Relaxed crystal structures

BiMgO3 (R3), relaxed in r2SCAN+rVV10:
{"group": "R3", "cell": {"a": 5.527, "c": 14.142}, "sites": [["Bi", "3a", 0, 0, 0], ["Bi", "3a", 0, 0, 0.2725], ["Mg", "3a", 0, 0, 0.4824], ["Mg", "3a", 0, 0, 0.7738], ["O", "9b", 0.0164, 0.3124, 0.8719], ["O", "9b", 0.0284, 0.6139, 0.0425]]}

Bi2MgO5 (Pbca), relaxed in r2SCAN+rVV10:
{"group": "Pbca", "cell": {"a": 5.338, "b": 15.868, "c": 10.233}, "sites": [["Bi", "8c", 0.0655, 0.2466, 0.1352], ["Bi", "8c", 0.0708, 0.0646, 0.8817], ["Mg", "8c", -0.0052, 0.5877, 0.1523], ["O", "8c", 0.0726, 0.6761, 0.6965], ["O", "8c", 0.2036, 0.5024, 0.7345], ["O", "8c", 0.1925, 0.6334, -0.0023], ["O", "8c", 0.1996, 0.5497, 0.47], ["O", "8c", 0.272, 0.1698, 0.2712]]}
